Relaxed structures from a DFT study of a Ge dangling bond (backed by two Si and one Ge) near the interface of SiO2 on relaxed Si0.5Ge0.5(001)

They can include metastable forms and reference structures, such as a clean host or a free molecule. Learned potentials proposed many of the starting structures, and made any amorphous part.

A periodic cell (Ge47H3O72Si89, charge -1), relaxed in r2SCAN:
211
Lattice="11.1006 0 0 0 11.1006 0 0.0499 0.6202 30.3851" pbc="T T T"
O 10.433 5.54 0.104
O 10.952 0.369 0.312
O 5.365 9.186 0.404
O 3.527 10.965 0.432
Ge 6.637 1.16 0.521
Ge 1.679 7.324 0.478
Si 4.694 4.783 0.697
Si 6.613 6.303 0.731
Si 0.961 1.48 0.789
Si 9.928 10.282 0.804
Si 9.519 4.451 0.894
Si 5.849 8.304 1.707
Si 2.707 0.328 1.814
Ge 5.624 2.933 1.914
Si 2.85 5.742 1.873
Ge 0.102 8.571 1.923
Si 8.231 0.165 2.045
Ge 10.973 3.041 2.098
Si 8.194 5.651 2.313
Ge 4.233 7.184 3.226
Ge 4.123 1.588 3.287
Si 1.455 4.383 3.303
Ge 9.729 7.176 3.347
Si 6.978 9.741 3.297
Si 1.532 9.901 3.294
Ge 9.598 1.574 3.455
Si 6.936 4.169 3.544
Ge 5.532 11.18 4.642
Ge 0.038 0.126 4.694
Si 2.785 2.992 4.705
Ge 0.034 5.718 4.716
Ge 5.511 5.678 4.736
Si 2.856 8.535 4.694
Si 8.369 8.524 4.763
Si 8.325 2.921 4.922
Ge 1.432 1.564 6.095
Si 4.113 4.333 6.14
Ge 1.462 7.127 6.092
Ge 6.993 7.078 6.107
Si 4.16 9.88 6.115
Si 9.729 9.883 6.131
Ge 6.932 1.458 6.155
Si 9.735 4.348 6.156
Ge 5.545 2.948 7.508
Ge 0.039 2.969 7.519
Si 2.766 5.694 7.514
Si 8.346 5.686 7.521
Ge 0.04 8.521 7.514
Ge 5.581 8.522 7.491
Si 2.792 11.24 7.493
Si 8.349 11.206 7.527
Ge 4.135 1.544 8.911
Ge 9.713 1.539 8.895
Si 1.429 4.332 8.914
Si 6.987 4.306 8.895
Ge 4.155 7.102 8.878
Ge 9.701 7.102 8.905
Si 1.449 9.882 8.909
Si 6.984 9.866 8.905
Si 8.359 2.949 10.278
Si 2.793 2.977 10.29
Ge 5.56 5.677 10.27
Ge 11.101 5.667 10.298
Si 2.807 8.504 10.287
Si 8.323 8.511 10.282
Ge 0.036 11.239 10.307
Ge 5.583 11.243 10.296
Si 9.684 9.865 11.646
Ge 1.455 1.581 11.708
Ge 7.007 1.573 11.701
Si 4.151 4.33 11.675
Si 9.697 4.293 11.691
Ge 1.439 7.067 11.673
Ge 6.964 7.096 11.675
Si 4.175 9.867 11.667
Si 8.315 5.659 13.036
Ge 11.083 8.486 12.999
Si 2.852 11.253 13.043
Ge 0.032 2.99 13.125
Ge 5.588 3.027 13.072
Si 2.777 5.639 13.092
Ge 5.543 8.494 13.089
Si 8.369 11.228 13.065
Si 1.407 9.878 14.29
Ge 9.722 6.988 14.409
Si 7.02 9.844 14.424
Ge 4.272 1.539 14.455
Ge 9.706 1.561 14.488
Si 6.932 4.437 14.513
Ge 4.049 7.109 14.48
Si 1.468 4.293 14.579
Si 8.304 3.015 15.812
Si 8.392 8.449 15.758
Si 2.684 8.603 15.763
Ge 0.109 11.224 15.792
Si 2.816 2.807 15.913
Ge 5.633 11.137 15.853
Ge 0.07 5.734 15.972
Ge 5.496 5.837 15.951
Si 10.201 9.399 16.933
Si 2.094 0.725 17.002
Si 7.096 1.506 17.115
Si 0.87 7.769 17.062
Si 4.209 4.241 17.226
Ge 3.843 10.097 17.25
Ge 9.814 4.147 17.324
Si 6.956 7.299 17.255
H 10.8 3.078 17.815
O 8.342 0.901 18.052
O 7.619 6.167 18.216
O 6.41 8.441 18.318
Si 5.505 2.638 18.388
O 3.258 5.026 18.37
O 9.792 9.823 18.486
O 1.802 0.758 18.663
O 1.066 7.675 18.726
O 4.307 1.637 18.896
Si 8.805 5.465 19.056
Si 8.905 10.987 19.171
O 0.852 5.211 19.523
Si 2.853 1.568 19.585
Si 2.324 4.575 19.615
O 9.823 6.639 19.561
O 2.145 3.002 19.695
O 6.263 3.132 19.743
Si 0.321 6.716 19.788
Si 6.554 9.091 19.789
O 7.595 10.318 19.859
O 9.844 0.657 20.273
O 5.114 9.62 20.342
O 8.128 4.824 20.401
Si 6.688 4.22 20.836
O 5.533 5.353 20.892
O 7.064 7.963 20.864
O 2.937 5.016 21.04
O 3.13 1.029 21.075
O 3.888 7.414 21.084
O 0.643 7.163 21.309
Si 4.17 5.894 21.55
Si 4.313 8.9 21.554
Si 10.387 11.382 21.755
O 3.013 9.713 22.036
O 9.864 9.873 21.986
O 0.883 11.362 22.053
Si 2.486 11.236 22.236
O 6.808 3.461 22.252
Si 6.82 7.939 22.464
O 9.727 1.269 22.843
O 5.404 8.694 22.766
Si 0.513 6.902 22.89
O 6.818 6.424 23.014
O 4.183 5.784 23.169
O 10.976 5.461 23.25
O 7.986 8.651 23.285
Si 9.514 9.097 23.344
O 1.94 7.046 23.623
O 10.605 7.954 23.564
O 3.022 0.622 23.689
Si 6.487 3.04 23.771
O 5.082 2.264 23.903
Si 9.206 1.967 24.195
O 9.694 3.48 24.162
O 7.594 1.969 24.259
Si 3.185 6.316 24.329
Si 10.057 4.991 24.493
Si 7.12 5.904 24.52
O 9.565 10.034 24.624
Si 3.986 1.407 24.724
O 6.524 4.401 24.671
O 8.721 5.874 24.691
O 2.728 5.051 25.212
O 3.913 7.39 25.288
O 3.07 2.468 25.521
O 9.764 1.283 25.557
O 6.488 6.957 25.587
O 4.681 11.53 25.831
O 10.868 5.077 25.883
Si 10.126 10.841 25.861
O 0.631 10.661 26.003
Si 3.137 3.896 26.25
Si 5.156 7.566 26.307
O 5.231 9.125 26.748
O 4.581 4.173 26.919
Si 4.483 10.527 27.101
O 9.45 10.253 27.214
O 2.889 10.298 27.29
Si 1.418 10.918 27.399
O 2.126 3.875 27.486
Si 10.597 5.039 27.467
O 4.934 6.686 27.65
O 1.351 1.393 27.689
O 9.093 5.551 27.803
O 10.788 3.525 28.056
Si 5.136 5.135 28.09
O 6.688 4.707 28.24
O 0.558 6.058 28.161
Si 1.163 2.872 28.279
O 5.004 11.134 28.529
Si 10.138 9.701 28.571
O 0.603 10.163 28.577
O 10.186 8.104 28.734
Si 7.961 5.393 28.946
Si 0.155 7.049 29.382
O 4.394 4.959 29.518
O 7.434 6.792 29.622
H 7.407 2.292 29.666
O 1.574 2.85 29.834
O 9.314 10.327 29.805
O 8.571 4.436 30.123
Si 5.044 11.261 30.171
H 2.758 8.943 30.338

A periodic cell (Ge47H3O72Si89, net moment 1 μB), relaxed in r2SCAN:
211
Lattice="11.1006 0 0 0 11.1006 0 0.0499 0.6202 30.3851" pbc="T T T"
O 10.456 5.523 0.125
O 10.954 0.364 0.323
O 5.37 9.186 0.41
O 3.533 10.964 0.443
Ge 6.643 1.158 0.524
Ge 1.688 7.323 0.486
Si 4.698 4.782 0.702
Si 6.616 6.301 0.738
Si 0.962 1.476 0.793
Si 9.928 10.277 0.81
Si 9.524 4.444 0.903
Si 5.854 8.303 1.71
Si 2.711 0.328 1.82
Ge 5.631 2.931 1.917
Si 2.856 5.74 1.881
Ge 0.109 8.569 1.927
Si 8.234 0.163 2.051
Ge 10.976 3.035 2.108
Si 8.199 5.65 2.319
Ge 4.238 7.183 3.231
Ge 4.129 1.59 3.29
Si 1.459 4.381 3.307
Ge 9.736 7.176 3.35
Si 6.982 9.74 3.302
Si 1.537 9.9 3.3
Ge 9.601 1.57 3.462
Si 6.941 4.168 3.548
Ge 5.536 11.18 4.644
Ge 0.043 0.124 4.699
Si 2.792 2.992 4.708
Ge 0.039 5.717 4.719
Ge 5.517 5.678 4.738
Si 2.863 8.534 4.698
Si 8.375 8.523 4.766
Si 8.331 2.921 4.926
Ge 1.439 1.563 6.096
Si 4.12 4.333 6.142
Ge 1.469 7.126 6.094
Ge 7 7.076 6.108
Si 4.168 9.879 6.118
Si 9.734 9.883 6.133
Ge 6.938 1.457 6.155
Si 9.742 4.347 6.158
Ge 5.553 2.949 7.508
Ge 0.048 2.97 7.519
Si 2.773 5.694 7.515
Si 8.353 5.686 7.521
Ge 0.048 8.521 7.514
Ge 5.592 8.521 7.493
Si 2.799 11.24 7.493
Si 8.355 11.207 7.527
Ge 4.143 1.544 8.909
Ge 9.718 1.541 8.892
Si 1.437 4.331 8.914
Si 6.994 4.307 8.894
Ge 4.162 7.104 8.877
Ge 9.71 7.102 8.903
Si 1.456 9.883 8.907
Si 6.994 9.865 8.908
Si 2.802 2.975 10.289
Si 8.367 2.952 10.276
Ge 5.568 5.68 10.267
Ge 11.108 5.666 10.294
Si 2.814 8.505 10.285
Si 8.337 8.511 10.284
Ge 0.043 11.242 10.301
Ge 5.59 11.242 10.293
Si 9.703 9.866 11.647
Ge 1.46 1.582 11.703
Ge 7.016 1.57 11.694
Si 4.16 4.33 11.67
Si 9.706 4.295 11.688
Ge 1.447 7.067 11.668
Ge 6.972 7.097 11.672
Si 4.181 9.869 11.665
Si 8.324 5.662 13.03
Ge 11.091 8.474 13.004
Si 2.853 11.249 13.038
Ge 0.041 2.993 13.12
Ge 5.611 3.035 13.062
Si 2.78 5.634 13.084
Ge 5.549 8.497 13.085
Si 8.386 11.234 13.058
Si 1.413 9.878 14.299
Ge 4.255 1.567 14.435
Ge 9.722 6.99 14.412
Si 7.047 9.83 14.409
Ge 9.717 1.566 14.483
Si 6.95 4.437 14.508
Ge 4.084 7.077 14.47
Si 1.462 4.308 14.575
Si 8.333 3.033 15.805
Si 8.398 8.446 15.766
Si 2.646 8.501 15.753
Ge 0.087 11.207 15.794
Ge 5.744 11.236 15.802
Si 2.824 2.85 15.911
Ge 0.061 5.734 15.974
Ge 5.522 5.818 15.956
Ge 3.785 10.25 16.865
Si 2.024 0.821 16.99
Si 10.19 9.395 16.966
Si 0.841 7.75 17.103
Si 7.141 1.563 17.151
Si 4.222 4.252 17.247
Ge 9.818 4.159 17.339
Si 6.952 7.305 17.252
H 10.803 3.086 17.823
O 8.37 0.917 18.061
O 7.627 6.204 18.235
O 6.355 8.458 18.272
Si 5.498 2.627 18.413
O 3.274 5.073 18.361
O 9.773 9.821 18.51
O 1.845 0.706 18.654
O 4.338 1.545 18.844
O 1.062 7.656 18.752
Si 8.794 5.467 19.071
Si 8.885 10.987 19.195
O 0.864 5.185 19.516
Si 2.892 1.543 19.567
O 2.211 2.992 19.588
Si 2.347 4.572 19.598
O 9.83 6.613 19.595
O 6.191 3.115 19.797
Si 0.329 6.684 19.82
Si 6.502 9.093 19.756
O 7.541 10.328 19.826
O 9.811 0.658 20.298
O 5.038 9.602 20.266
O 8.102 4.795 20.383
O 7.017 7.97 20.827
Si 6.663 4.22 20.86
O 5.529 5.372 20.903
O 2.95 4.975 21.034
O 3.148 1.051 21.07
O 3.841 7.405 21.073
O 0.669 7.124 21.33
Si 4.265 8.901 21.519
Si 4.153 5.894 21.557
Si 10.383 11.392 21.777
O 2.972 9.73 21.993
O 9.926 9.862 21.99
O 0.884 11.436 22.036
Si 2.481 11.262 22.231
O 6.808 3.475 22.275
Si 6.794 7.967 22.436
O 5.374 8.724 22.715
O 9.687 1.244 22.87
Si 0.504 6.872 22.913
O 6.807 6.462 23.012
O 4.157 5.796 23.171
O 7.961 8.714 23.22
O 10.99 5.42 23.259
Si 9.507 9.087 23.333
O 10.546 7.896 23.545
O 3.029 0.621 23.682
O 1.917 7.056 23.661
Si 6.472 3.058 23.795
O 5.071 2.275 23.908
Si 9.188 1.952 24.229
O 9.717 3.451 24.198
O 7.578 1.995 24.294
Si 3.176 6.325 24.35
Si 10.059 4.971 24.504
Si 7.114 5.924 24.515
O 9.57 9.995 24.631
Si 3.981 1.411 24.731
O 6.49 4.432 24.672
O 8.715 5.852 24.664
O 2.733 5.057 25.23
O 3.925 7.4 25.288
O 3.057 2.469 25.521
O 9.73 1.244 25.58
O 6.503 6.985 25.585
O 4.674 11.532 25.835
O 10.864 5.094 25.892
Si 10.114 10.806 25.874
O 0.622 10.648 26.011
Si 3.134 3.892 26.262
Si 5.165 7.573 26.313
O 5.23 9.13 26.761
O 4.58 4.157 26.932
Si 4.478 10.531 27.109
O 9.44 10.209 27.221
O 2.884 10.301 27.297
Si 1.409 10.912 27.407
O 2.121 3.87 27.494
Si 10.597 5.043 27.477
O 4.943 6.677 27.643
O 1.335 1.388 27.694
O 9.094 5.557 27.812
O 10.782 3.526 28.059
Si 5.14 5.129 28.093
O 6.691 4.7 28.247
O 0.563 6.055 28.172
Si 1.154 2.867 28.283
O 5 11.14 28.536
Si 10.134 9.684 28.585
O 0.596 10.153 28.585
O 10.184 8.09 28.769
Si 7.963 5.391 28.953
Si 0.164 7.039 29.399
O 4.398 4.964 29.524
O 7.434 6.789 29.63
H 7.418 2.293 29.674
O 1.568 2.846 29.838
O 9.311 10.324 29.814
O 8.575 4.436 30.131
Si 5.047 11.261 30.176
H 2.768 8.944 30.351

A periodic cell (Ge47H3O72Si89, charge +1), relaxed in r2SCAN:
211
Lattice="11.1006 0 0 0 11.1006 0 0.0499 0.6202 30.3851" pbc="T T T"
O 10.466 5.521 0.142
O 10.953 0.361 0.331
O 5.374 9.187 0.411
Ge 6.646 1.157 0.524
Ge 1.692 7.325 0.487
O 3.536 10.962 0.451
Si 4.698 4.781 0.703
Si 6.617 6.299 0.739
Si 0.962 1.473 0.796
Si 9.928 10.274 0.813
Si 9.526 4.442 0.908
Si 5.856 8.303 1.708
Si 2.712 0.328 1.823
Ge 5.635 2.931 1.916
Si 2.856 5.74 1.881
Ge 0.113 8.569 1.929
Si 8.234 0.162 2.052
Ge 10.977 3.032 2.112
Si 8.2 5.65 2.322
Ge 4.239 7.182 3.23
Ge 4.132 1.591 3.291
Si 1.461 4.38 3.307
Ge 9.738 7.176 3.349
Si 6.984 9.74 3.303
Si 1.539 9.899 3.303
Ge 9.602 1.569 3.462
Si 6.942 4.167 3.549
Ge 5.537 11.179 4.642
Ge 0.044 0.124 4.697
Si 2.795 2.994 4.708
Ge 0.041 5.717 4.717
Ge 5.518 5.678 4.735
Si 2.867 8.533 4.698
Si 8.378 8.524 4.766
Si 8.333 2.92 4.926
Ge 1.441 1.563 6.093
Si 4.123 4.335 6.141
Ge 1.472 7.125 6.092
Ge 7.003 7.075 6.105
Si 4.173 9.877 6.12
Si 9.736 9.884 6.133
Ge 6.939 1.456 6.152
Si 9.745 4.348 6.157
Ge 0.053 2.971 7.517
Ge 5.557 2.951 7.503
Si 2.776 5.694 7.514
Si 8.356 5.686 7.519
Ge 0.051 8.522 7.51
Ge 5.6 8.518 7.494
Si 2.801 11.24 7.488
Si 8.355 11.207 7.525
Ge 4.145 1.546 8.901
Ge 9.718 1.544 8.886
Si 1.441 4.332 8.913
Si 6.997 4.308 8.891
Ge 4.166 7.101 8.878
Ge 9.713 7.104 8.898
Si 1.459 9.885 8.902
Si 7.001 9.864 8.91
Si 2.807 2.974 10.284
Si 8.372 2.957 10.272
Ge 5.574 5.676 10.269
Ge 11.108 5.668 10.289
Si 2.817 8.509 10.28
Si 8.347 8.511 10.287
Ge 0.043 11.244 10.291
Ge 5.589 11.242 10.285
Si 9.72 9.867 11.65
Ge 1.452 1.591 11.691
Ge 7.023 1.561 11.681
Si 4.163 4.321 11.675
Si 9.707 4.302 11.684
Ge 1.455 7.066 11.66
Ge 6.975 7.1 11.669
Si 4.183 9.871 11.661
Si 8.326 5.667 13.027
Ge 11.098 8.456 13.009
Si 8.394 11.238 13.049
Si 2.839 11.251 13.021
Ge 0.044 3.003 13.114
Ge 5.638 3.033 13.062
Si 2.785 5.638 13.078
Ge 5.552 8.504 13.082
Si 1.409 9.892 14.309
Ge 4.219 1.579 14.428
Ge 9.717 6.995 14.419
Si 7.063 9.825 14.402
Ge 9.712 1.578 14.469
Si 6.957 4.444 14.515
Ge 4.106 7.066 14.465
Si 1.454 4.333 14.566
Si 8.358 3.055 15.8
Si 2.634 8.449 15.763
Si 8.398 8.451 15.774
Ge 0.052 11.211 15.791
Ge 5.82 11.288 15.795
Si 2.818 2.9 15.906
Ge 0.06 5.745 15.975
Ge 5.534 5.817 15.966
Ge 3.711 10.396 16.527
Si 1.949 0.915 16.971
Si 10.174 9.407 16.99
Si 0.812 7.756 17.134
Si 7.178 1.622 17.185
Ge 9.832 4.169 17.349
Si 4.23 4.263 17.263
Si 6.953 7.313 17.259
H 10.821 3.091 17.816
O 8.386 0.926 18.068
O 7.643 6.222 18.237
O 6.334 8.47 18.256
Si 5.49 2.621 18.433
O 3.286 5.09 18.367
O 9.759 9.825 18.529
O 1.885 0.659 18.619
O 4.352 1.485 18.784
O 1.051 7.641 18.769
Si 8.79 5.461 19.081
Si 8.871 10.993 19.22
Si 2.919 1.513 19.545
O 2.251 2.969 19.523
O 0.879 5.162 19.517
Si 2.364 4.555 19.599
O 9.836 6.584 19.623
O 6.116 3.094 19.846
Si 0.336 6.655 19.845
Si 6.48 9.093 19.752
O 7.508 10.341 19.813
O 5.001 9.581 20.24
O 9.794 0.666 20.315
O 8.077 4.754 20.355
O 7.006 7.971 20.813
Si 6.641 4.21 20.881
O 5.53 5.384 20.914
O 3.167 1.035 21.046
O 2.967 4.931 21.037
O 3.81 7.389 21.071
O 0.687 7.097 21.345
Si 4.241 8.886 21.512
Si 4.144 5.885 21.57
Si 10.385 11.402 21.793
O 2.954 9.727 21.981
O 9.95 9.865 21.995
O 0.891 11.469 22.013
Si 2.483 11.266 22.224
O 6.812 3.479 22.293
Si 6.789 7.97 22.429
O 5.361 8.719 22.694
O 9.687 1.243 22.888
Si 0.503 6.861 22.933
O 6.812 6.47 23.014
O 4.146 5.796 23.179
O 7.954 8.739 23.191
O 10.996 5.406 23.271
Si 9.505 9.087 23.331
O 10.526 7.881 23.533
O 3.037 0.628 23.666
O 1.912 7.061 23.681
Si 6.471 3.062 23.816
O 5.069 2.281 23.916
O 9.716 3.445 24.22
Si 9.184 1.948 24.251
O 7.575 1.995 24.309
Si 3.173 6.327 24.367
Si 10.06 4.966 24.519
Si 7.118 5.932 24.521
O 9.569 9.983 24.635
Si 3.978 1.413 24.735
O 6.488 4.442 24.681
O 8.719 5.853 24.665
O 2.731 5.059 25.243
O 3.931 7.405 25.291
O 3.048 2.468 25.518
O 9.723 1.23 25.595
O 6.51 6.998 25.585
O 4.664 11.528 25.834
O 10.867 5.097 25.903
Si 10.11 10.791 25.884
O 0.618 10.638 26.018
Si 3.132 3.887 26.27
Si 5.17 7.576 26.32
O 5.231 9.132 26.77
O 4.58 4.148 26.936
Si 4.473 10.53 27.114
O 9.434 10.19 27.227
O 2.881 10.295 27.305
Si 1.405 10.904 27.414
O 2.12 3.864 27.501
Si 10.599 5.04 27.488
O 4.948 6.67 27.643
O 1.331 1.381 27.7
O 9.096 5.555 27.819
O 10.78 3.521 28.065
Si 5.142 5.122 28.095
O 0.566 6.048 28.185
Si 1.152 2.861 28.288
O 6.692 4.693 28.253
O 4.997 11.145 28.538
Si 10.13 9.674 28.593
O 0.591 10.146 28.592
O 10.18 8.082 28.784
Si 7.963 5.387 28.956
Si 0.165 7.034 29.408
O 4.399 4.963 29.527
O 7.433 6.785 29.634
H 7.425 2.295 29.679
O 1.568 2.842 29.843
O 9.308 10.319 29.821
O 8.577 4.436 30.138
Si 5.048 11.262 30.176
H 2.773 8.947 30.359

A periodic cell (Ge47H3O72Si89, charge +1), relaxed in HSE06:
211
Lattice="11.1006 0 0 0 11.1006 0 0.0499 0.6202 30.3851" pbc="T T T"
O 10.472 5.536 0.18
O 10.952 0.358 0.357
O 5.385 9.189 0.424
Ge 6.658 1.157 0.529
Ge 1.706 7.326 0.511
O 3.554 10.962 0.468
Si 4.712 4.797 0.727
Si 0.964 1.473 0.788
Si 6.628 6.307 0.769
Si 9.935 10.268 0.831
Si 9.531 4.452 0.931
Si 5.864 8.312 1.724
Si 2.718 0.338 1.823
Ge 5.647 2.933 1.921
Si 2.869 5.746 1.905
Ge 0.125 8.569 1.947
Si 8.241 0.163 2.062
Ge 10.993 3.036 2.118
Si 8.208 5.656 2.347
Ge 4.248 7.195 3.243
Ge 4.137 1.602 3.296
Si 1.473 4.385 3.32
Si 6.992 9.745 3.314
Si 1.549 9.912 3.31
Ge 9.747 7.185 3.366
Ge 9.609 1.575 3.466
Si 6.948 4.168 3.56
Ge 5.543 11.187 4.644
Ge 0.051 0.132 4.702
Si 2.803 3.003 4.718
Ge 0.05 5.722 4.726
Ge 5.526 5.686 4.74
Si 2.876 8.548 4.706
Si 8.386 8.533 4.777
Si 8.343 2.927 4.933
Ge 1.449 1.57 6.098
Si 4.13 4.346 6.147
Ge 1.482 7.135 6.096
Ge 7.012 7.08 6.11
Si 4.181 9.889 6.126
Si 9.743 9.895 6.138
Ge 6.947 1.462 6.155
Si 9.752 4.356 6.163
Ge 0.061 2.979 7.519
Ge 5.566 2.961 7.504
Si 2.784 5.704 7.518
Si 8.365 5.694 7.523
Ge 0.059 8.532 7.512
Ge 5.607 8.527 7.495
Si 2.809 11.249 7.492
Si 8.363 11.215 7.529
Ge 4.153 1.557 8.903
Ge 9.727 1.554 8.888
Si 1.45 4.341 8.914
Si 7.006 4.317 8.891
Ge 4.173 7.112 8.88
Ge 9.72 7.114 8.9
Si 1.469 9.895 8.903
Si 7.01 9.871 8.91
Si 2.815 2.986 10.285
Si 8.38 2.969 10.269
Ge 0.018 5.678 10.287
Ge 5.583 5.687 10.267
Si 2.824 8.521 10.28
Si 8.353 8.522 10.286
Ge 0.054 11.254 10.29
Ge 5.597 11.25 10.282
Si 9.727 9.878 11.644
Ge 1.461 1.601 11.693
Ge 7.032 1.571 11.675
Si 4.17 4.335 11.67
Si 9.713 4.314 11.679
Ge 1.465 7.077 11.657
Ge 6.982 7.111 11.67
Si 4.19 9.882 11.659
Si 8.335 5.676 13.022
Ge 11.103 8.468 13.002
Si 8.404 11.248 13.039
Si 2.85 11.259 13.02
Ge 0.049 3.017 13.108
Ge 5.645 3.044 13.05
Si 2.794 5.649 13.073
Ge 5.556 8.516 13.081
Si 1.417 9.899 14.301
Ge 4.231 1.594 14.42
Ge 9.722 7.008 14.412
Si 7.075 9.841 14.39
Ge 9.717 1.589 14.46
Si 6.967 4.45 14.504
Ge 4.11 7.078 14.466
Si 1.46 4.349 14.556
Si 8.366 3.065 15.793
Si 2.63 8.46 15.76
Si 8.405 8.469 15.764
Ge 0.064 11.224 15.774
Ge 5.84 11.311 15.783
Si 2.826 2.915 15.887
Ge 0.066 5.761 15.964
Ge 5.549 5.824 15.955
Ge 3.715 10.422 16.486
Si 1.957 0.939 16.953
Si 10.181 9.427 16.978
Si 0.809 7.77 17.134
Si 7.187 1.642 17.189
Si 4.237 4.269 17.241
Si 6.965 7.325 17.244
Ge 9.846 4.177 17.335
H 10.83 3.092 17.799
O 8.384 0.956 18.087
O 7.679 6.245 18.213
O 6.333 8.473 18.241
O 3.299 5.101 18.34
Si 5.484 2.631 18.417
O 9.766 9.859 18.511
O 1.896 0.68 18.598
O 4.358 1.481 18.751
O 1.035 7.645 18.768
Si 8.796 5.46 19.067
Si 8.874 11.007 19.221
Si 2.934 1.524 19.524
O 2.283 2.985 19.501
O 0.895 5.162 19.485
Si 2.384 4.568 19.573
O 9.844 6.561 19.643
Si 6.478 9.101 19.733
O 6.072 3.115 19.839
Si 0.343 6.643 19.842
O 7.514 10.338 19.795
O 5.001 9.597 20.211
O 9.786 0.664 20.333
O 8.06 4.742 20.317
O 6.99 7.984 20.798
Si 6.63 4.215 20.868
O 5.537 5.4 20.938
O 3.183 1.054 21.025
O 2.981 4.957 21.006
O 3.822 7.414 21.059
O 0.706 7.058 21.345
Si 4.244 8.914 21.489
Si 4.143 5.911 21.562
Si 10.406 11.419 21.803
O 2.958 9.757 21.956
O 10.027 9.873 22.021
O 0.91 11.526 21.999
Si 2.497 11.296 22.208
O 6.827 3.476 22.271
Si 6.786 8.013 22.414
O 5.361 8.762 22.672
O 9.691 1.237 22.907
Si 0.49 6.832 22.929
O 6.822 6.525 23.018
O 7.95 8.817 23.133
O 4.114 5.83 23.167
O 11.001 5.374 23.275
Si 9.512 9.082 23.317
O 10.464 7.819 23.485
O 3.05 0.645 23.654
O 1.875 7.066 23.712
Si 6.478 3.073 23.794
O 5.107 2.245 23.893
Si 9.211 1.94 24.278
O 7.609 2.06 24.319
O 9.831 3.4 24.305
Si 3.158 6.347 24.373
Si 10.077 4.95 24.536
Si 7.105 5.937 24.506
O 6.431 4.465 24.635
O 8.697 5.777 24.642
Si 4.001 1.414 24.725
O 9.589 9.908 24.661
O 2.753 5.073 25.255
O 3.935 7.418 25.287
O 3.096 2.493 25.499
O 9.689 1.168 25.608
O 6.514 6.999 25.582
O 4.662 11.527 25.836
O 10.861 5.178 25.918
Si 10.104 10.742 25.899
O 0.612 10.611 26.029
Si 3.153 3.897 26.273
Si 5.175 7.584 26.315
O 5.233 9.138 26.765
O 4.584 4.162 26.968
Si 4.474 10.532 27.117
O 9.435 10.153 27.246
O 2.883 10.3 27.308
Si 1.404 10.899 27.414
O 2.123 3.85 27.487
Si 10.6 5.056 27.498
O 4.958 6.683 27.638
O 1.324 1.377 27.673
O 9.101 5.565 27.848
O 10.779 3.521 28.024
Si 5.149 5.145 28.114
O 0.575 6.03 28.227
Si 1.144 2.854 28.263
O 6.697 4.712 28.279
O 4.997 11.137 28.545
Si 10.143 9.665 28.611
O 0.597 10.153 28.601
O 10.208 8.076 28.805
Si 7.969 5.399 28.983
Si 0.179 7.028 29.438
O 4.41 5.006 29.547
H 7.439 2.299 29.685
O 7.439 6.791 29.666
O 1.543 2.828 29.82
O 9.324 10.308 29.839
O 8.585 4.447 30.16
Si 5.057 11.258 30.182
H 2.787 8.944 30.375
